Relaxed structures: AuSn4 with In on 6 of 16 Sn sites

The cell and atoms relaxed within their starting symmetry. The learned potential PET-MAD chose the sites of any additives.

The crystal (Au4In6Sn10), relaxed in r2SCAN:
20
Lattice="6.774 -0.0335 0.0072 3.1612 8.5854 0.0552 3.2191 -1.1127 8.6382" pbc="T T T"
Au 6.661 -0.014 0.011
Au 8.257 4.298 0.055
In 2.327 1.583 0.193
Sn 7.95 6.839 1.377
Sn 3.891 4.245 1.647
Sn 4.939 7.147 1.693
In 6.419 0.91 2.766
In 7.484 3.801 2.795
In 3.446 1.215 3.07
Sn 9.053 6.473 4.26
Au 8.324 -0.563 4.371
Au 9.919 3.737 4.415
Sn 5.535 5.317 4.547
Sn 8.044 1.977 5.663
Sn 3.943 -0.566 5.952
Sn 5.033 2.278 5.984
In 9.553 4.662 7.145
In 10.613 7.544 7.135
Sn 6.567 4.966 7.411
Sn 9.086 1.615 8.534
